Relaxed structures from a DFT study of Zn on Si's site next to interstitial H in Si (Fd-3m)

They can include metastable forms, forms that only their symmetry keeps from distorting, and reference structures, such as a clean host or a free molecule. Many lattices were held, and may come from another functional. Learned potentials proposed many of the starting structures, and made any amorphous part.

A supercell with the defect (1 H, 215 Si and 1 Zn atoms, net moment 1 μB), relaxed in HSE06:
217
Lattice="16.3327 0 0 0 0 16.3327 0 -16.3327 0" pbc="T T T"
Si 0.683 -15.651 0.687
Si 11.553 -15.656 0.697
Si 6.139 -15.647 0.696
Si 3.408 -12.926 0.689
Si 8.849 -12.929 0.679
Si 14.293 -12.93 0.683
Si 0.687 -10.195 0.694
Si 6.126 -10.207 0.68
Si 11.572 -10.21 0.677
Si 3.405 -7.484 0.681
Si 8.847 -7.486 0.679
Si 14.291 -7.491 0.676
Si 0.678 -4.783 0.699
Si 6.124 -4.762 0.679
Si 11.567 -4.767 0.677
Si 3.404 -2.042 0.685
Si 8.843 -2.043 0.677
Si 14.285 -2.047 0.693
Si 4.769 -14.288 2.048
Si 10.2 -14.289 2.048
Si 15.652 -14.291 2.046
Si 2.045 -11.565 2.048
Si 7.487 -11.568 2.04
Si 12.93 -11.568 2.043
Si 4.765 -8.846 2.041
Si 10.208 -8.849 2.04
Si 15.651 -8.844 2.045
Si 7.484 -6.125 2.041
Si 12.927 -6.13 2.036
Si 4.766 -3.403 2.044
Si 10.203 -3.406 2.036
Si 15.65 -3.411 2.047
Si 2.043 -0.682 2.046
Si 7.489 -0.682 2.046
Si 12.922 -0.684 2.047
Si 2.044 -6.133 2.051
Si 3.405 -15.651 3.404
Si 8.839 -15.651 3.398
Si 14.287 -15.653 3.402
Si 0.682 -12.928 3.404
Si 6.129 -12.926 3.405
Si 11.569 -12.929 3.401
Si 3.407 -10.204 3.405
Si 8.848 -10.208 3.402
Si 14.291 -10.208 3.402
Si 0.682 -7.493 3.4
Si 6.125 -7.485 3.402
Si 11.568 -7.489 3.401
Si 3.404 -4.764 3.403
Si 8.844 -4.765 3.402
Si 14.286 -4.774 3.399
Si 0.679 -2.045 3.402
Si 6.125 -2.042 3.404
Si 11.559 -2.047 3.4
Si 10.187 -0.686 4.749
Si 2.044 -14.289 4.764
Si 7.492 -14.288 4.76
Si 12.928 -14.29 4.761
Si 4.767 -11.566 4.764
Si 10.21 -11.569 4.764
Si 15.654 -11.566 4.764
Si 2.044 -8.84 4.76
Si 7.486 -8.847 4.763
Si 12.93 -8.849 4.765
Si 4.764 -6.123 4.765
Si 10.206 -6.127 4.762
Si 15.647 -6.143 4.751
Si 2.042 -3.403 4.763
Si 7.483 -3.403 4.766
Si 12.92 -3.413 4.754
Si 4.766 -0.679 4.765
Si 15.649 -0.684 4.758
Si 0.678 -15.654 6.116
Si 6.135 -15.648 6.115
Si 11.537 -15.65 6.092
Si 3.406 -12.927 6.122
Si 8.848 -12.927 6.124
Si 14.294 -12.931 6.124
Si 0.684 -10.196 6.113
Si 6.126 -10.206 6.126
Si 11.57 -10.21 6.126
Si 3.405 -7.484 6.125
Si 8.846 -7.487 6.124
Si 14.29 -7.491 6.127
Si 0.682 -4.791 6.096
Si 6.122 -4.762 6.126
Si 11.565 -4.768 6.124
Si 14.281 -2.051 6.106
Si 3.401 -2.037 6.126
Si 8.841 -2.043 6.127
Si 15.641 -3.447 7.437
Si 12.878 -0.692 7.43
Si 4.777 -14.292 7.47
Si 10.205 -14.292 7.484
Si 15.661 -14.291 7.483
Si 2.04 -11.553 7.466
Si 7.488 -11.568 7.485
Si 12.933 -11.572 7.488
Si 15.653 -8.851 7.486
Si 4.764 -8.844 7.485
Si 10.208 -8.848 7.485
Si 2.04 -6.126 7.485
Si 7.484 -6.124 7.485
Si 12.925 -6.13 7.485
Si 4.76 -3.398 7.489
Si 10.201 -3.408 7.485
Si 2.042 -0.668 7.485
Si 7.48 -0.679 7.488
Si 8.843 -15.651 8.847
Si 14.219 -15.655 8.762
Si 3.414 -15.628 8.833
Si 0.702 -12.914 8.826
Si 6.127 -12.925 8.843
Si 11.57 -12.933 8.848
Si 3.407 -10.206 8.843
Si 8.848 -10.206 8.845
Si 0.681 -7.489 8.847
Si 6.125 -7.484 8.846
Si 11.567 -7.49 8.847
Si 3.399 -4.761 8.849
Si 8.841 -4.765 8.847
Si 14.288 -4.771 8.843
Si 0.681 -2.105 8.772
Si 11.561 -2.045 8.842
Si 14.296 -10.215 8.852
Si 6.115 -2.035 8.854
Si 15.474 -0.851 10.003
Si 7.483 -14.289 10.207
Si 12.93 -14.303 10.206
Si 2.115 -14.206 10.165
Si 10.208 -11.57 10.207
Si 15.666 -11.578 10.207
Si 4.805 -11.527 10.208
Si 2.044 -8.849 10.207
Si 7.502 -8.83 10.206
Si 12.931 -8.85 10.208
Si 4.762 -6.124 10.208
Si 10.208 -6.124 10.205
Si 15.65 -6.129 10.206
Si 2.032 -3.4 10.211
Si 7.481 -3.4 10.208
Si 12.917 -3.416 10.207
Si 4.75 -0.666 10.21
Si 10.203 -0.683 10.206
H 0.069 -16.193 10.604
Si 3.451 -12.883 11.54
Si 11.563 -15.654 11.567
Si 6.121 -15.648 11.571
Si 8.845 -12.929 11.568
Si 14.308 -12.949 11.564
Si 0.685 -10.211 11.57
Si 6.152 -10.18 11.569
Si 11.57 -10.211 11.566
Si 3.403 -7.487 11.569
Si 8.855 -7.478 11.567
Si 14.291 -7.489 11.569
Si 0.679 -4.769 11.568
Si 6.123 -4.763 11.568
Si 11.562 -4.771 11.568
Si 14.264 -2.069 11.59
Si 3.384 -2.025 11.572
Si 8.844 -2.042 11.57
Zn 0.989 -15.366 11.838
Si 4.757 -14.283 12.925
Si 10.205 -14.291 12.93
Si 2.053 -11.572 12.923
Si 7.487 -11.566 12.931
Si 12.934 -11.578 12.926
Si 4.768 -8.844 12.931
Si 10.21 -8.848 12.931
Si 15.655 -8.849 12.928
Si 2.042 -6.127 12.931
Si 7.487 -6.123 12.931
Si 12.93 -6.126 12.929
Si 4.756 -3.399 12.928
Si 10.207 -3.402 12.929
Si 15.662 -3.408 12.939
Si 7.483 -0.678 12.929
Si 12.924 -0.671 12.937
Si 15.592 -14.242 13.053
Si 2.081 -0.742 13.057
Si 3.431 -15.655 14.325
Si 8.845 -15.652 14.292
Si 14.268 -15.658 14.333
Si 0.688 -12.904 14.323
Si 6.123 -12.931 14.289
Si 11.572 -12.936 14.29
Si 3.403 -10.207 14.29
Si 8.849 -10.209 14.291
Si 14.297 -10.214 14.286
Si 0.68 -7.488 14.292
Si 6.126 -7.484 14.292
Si 11.57 -7.488 14.289
Si 3.399 -4.762 14.292
Si 8.847 -4.763 14.29
Si 14.291 -4.766 14.292
Si 0.678 -2.073 14.34
Si 6.121 -2.038 14.289
Si 11.567 -2.042 14.293
Si 12.931 -8.851 15.647
Si 10.207 -6.127 15.65
Si 7.483 -3.402 15.649
Si 2.049 -14.288 15.666
Si 7.487 -14.288 15.653
Si 12.908 -14.292 15.68
Si 4.765 -11.568 15.652
Si 10.211 -11.569 15.651
Si 15.655 -11.547 15.678
Si 2.045 -8.844 15.653
Si 7.487 -8.847 15.652
Si 4.765 -6.123 15.652
Si 15.653 -6.128 15.653
Si 2.041 -3.429 15.684
Si 12.93 -3.403 15.653
Si 4.788 -0.678 15.68
Si 10.205 -0.68 15.653
Si 15.648 -0.687 15.675
